Relaxed surfaces of Sn3Hf4N4Zr2 (P-6m2)

Miller indices refer to the conventional cell with roughly a = 3.3 Å, c = 22.3 Å. A slab's termination, or an adsorbate's site, needn't be the most stable one. Unless it was free, the lattice is the bulk crystal's, which may come from another functional.

A (0001) slab (4 Hf, 4 N, 3 Sn and 2 Zr atoms), relaxed in RPBE:
13
Lattice="3.2681 0 0 -1.634 2.8303 0 0 0 35.2184" pbc="T T F"
Sn 0 1.887 7.359
Hf 0 0 9.967
N 1.634 0.943 11.2
Zr 0 1.887 12.557
N 0 0 13.915
Hf 1.634 0.943 15.193
Sn 0 1.887 17.609
Hf 1.634 0.943 20.026
N 0 0 21.303
Zr 0 1.887 22.661
N 1.634 0.943 24.019
Hf 0 0 25.251
Sn 0 1.887 27.859

A (0001) slab with H added as an adsorbate (1 H, 16 Hf, 16 N, 12 Sn and 8 Zr atoms), relaxed in RPBE with the first 28 atoms held:
53
Lattice="6.5362 0 0 -3.2681 5.6605 0 0 0 35.2184" pbc="T T F"
Sn 0 1.887 6.109
Sn 3.268 1.887 6.109
Sn -1.634 4.717 6.109
Sn 1.634 4.717 6.109
Hf 0 0 8.717
Hf 3.268 0 8.717
Hf -1.634 2.83 8.717
Hf 1.634 2.83 8.717
N 1.634 0.943 9.95
N 4.902 0.943 9.95
N 0 3.774 9.95
N 3.268 3.774 9.95
Zr 0 1.887 11.307
Zr 3.268 1.887 11.307
Zr -1.634 4.717 11.307
Zr 1.634 4.717 11.307
N 0 0 12.665
N 3.268 0 12.665
N -1.634 2.83 12.665
N 1.634 2.83 12.665
Hf 1.634 0.943 13.943
Hf 4.902 0.943 13.943
Hf 0 3.774 13.943
Hf 3.268 3.774 13.943
Sn 0 1.887 16.359
Sn 3.268 1.887 16.359
Sn -1.634 4.717 16.359
Sn 1.634 4.717 16.359
Hf 1.631 0.945 18.785
Hf 4.905 0.945 18.785
Hf 0 3.771 18.785
Hf 3.268 3.774 18.788
N 0 0 20.075
N 3.268 0 20.067
N -1.634 2.83 20.075
N 1.634 2.83 20.075
Zr 0 1.887 21.429
Zr 3.268 1.884 21.419
Zr -1.632 4.718 21.419
Zr 1.632 4.718 21.419
N 1.631 0.945 22.783
N 4.905 0.945 22.783
N 0 3.77 22.783
N 3.268 3.774 22.762
Hf 3.268 0 24.001
Hf 1.651 2.84 24.044
Hf 4.885 2.84 24.044
Hf 3.268 5.641 24.044
Sn 0 1.887 26.395
Sn 3.268 1.883 26.603
Sn -1.631 4.719 26.603
Sn 1.631 4.719 26.603
H 0 1.887 28.117

A (0001) slab with H added as an adsorbate (1 H, 16 Hf, 16 N, 12 Sn and 8 Zr atoms), relaxed in RPBE with the first 28 atoms held:
53
Lattice="6.5362 0 0 -3.2681 5.6605 0 0 0 35.2184" pbc="T T F"
Sn 0 1.887 6.109
Sn 3.268 1.887 6.109
Sn -1.634 4.717 6.109
Sn 1.634 4.717 6.109
Hf 0 0 8.717
Hf 3.268 0 8.717
Hf -1.634 2.83 8.717
Hf 1.634 2.83 8.717
N 1.634 0.943 9.95
N 4.902 0.943 9.95
N 0 3.774 9.95
N 3.268 3.774 9.95
Zr 0 1.887 11.307
Zr 3.268 1.887 11.307
Zr -1.634 4.717 11.307
Zr 1.634 4.717 11.307
N 0 0 12.665
N 3.268 0 12.665
N -1.634 2.83 12.665
N 1.634 2.83 12.665
Hf 1.634 0.943 13.943
Hf 4.902 0.943 13.943
Hf 0 3.774 13.943
Hf 3.268 3.774 13.943
Sn 0 1.887 16.359
Sn 3.268 1.887 16.359
Sn -1.634 4.717 16.359
Sn 1.634 4.717 16.359
Hf 1.636 0.945 18.788
Hf 4.9 0.945 18.788
Hf 0 3.774 18.785
Hf 3.268 3.771 18.788
N 0 0 20.072
N -1.632 2.831 20.073
N 1.632 2.831 20.073
N 0 5.658 20.073
Zr 0 1.891 21.428
Zr 3.268 1.887 21.407
Zr -1.631 4.715 21.428
Zr 1.631 4.715 21.428
N 1.64 0.947 22.771
N 4.897 0.947 22.771
N 0 3.774 22.786
N 3.268 3.767 22.771
Hf -1.629 2.833 24.031
Hf 1.629 2.833 24.031
Hf 0 5.655 24.031
Hf 0 0 24.058
H 0 0 25.972
Sn 3.268 1.887 26.573
Sn 0 1.974 26.684
Sn -1.559 4.674 26.684
Sn 1.559 4.674 26.684

A (0001) slab with H added as an adsorbate (1 H, 16 Hf, 16 N, 12 Sn and 8 Zr atoms), relaxed in RPBE with the first 28 atoms held:
53
Lattice="6.5362 0 0 -3.2681 5.6605 0 0 0 35.2184" pbc="T T F"
Sn 0 1.887 6.109
Sn 3.268 1.887 6.109
Sn -1.634 4.717 6.109
Sn 1.634 4.717 6.109
Hf 0 0 8.717
Hf 3.268 0 8.717
Hf -1.634 2.83 8.717
Hf 1.634 2.83 8.717
N 1.634 0.943 9.95
N 4.902 0.943 9.95
N 0 3.774 9.95
N 3.268 3.774 9.95
Zr 0 1.887 11.307
Zr 3.268 1.887 11.307
Zr -1.634 4.717 11.307
Zr 1.634 4.717 11.307
N 0 0 12.665
N 3.268 0 12.665
N -1.634 2.83 12.665
N 1.634 2.83 12.665
Hf 1.634 0.943 13.943
Hf 4.902 0.943 13.943
Hf 0 3.774 13.943
Hf 3.268 3.774 13.943
Sn 0 1.887 16.359
Sn 3.268 1.887 16.359
Sn -1.634 4.717 16.359
Sn 1.634 4.717 16.359
Hf 1.634 0.943 18.802
Hf 4.902 0.943 18.788
Hf 0.001 3.774 18.788
Hf 3.268 3.774 18.788
N 0 0 20.068
N 3.268 0 20.068
N -1.634 2.83 20.079
N 1.634 2.83 20.068
Zr -0.002 1.888 21.413
Zr 3.27 1.888 21.413
Zr -1.634 4.715 21.413
Zr 1.634 4.717 21.433
N 1.634 0.943 22.687
N 4.902 0.935 22.794
N 0.008 3.778 22.794
N 3.26 3.778 22.794
Hf 0.031 0.018 24.047
Hf 3.237 0.018 24.047
Hf -1.634 2.83 24.03
Hf 1.634 2.794 24.047
H 1.634 0.943 25.059
Sn 1.634 4.717 26.557
Sn -0.057 1.92 26.713
Sn 3.325 1.92 26.713
Sn -1.634 4.652 26.713
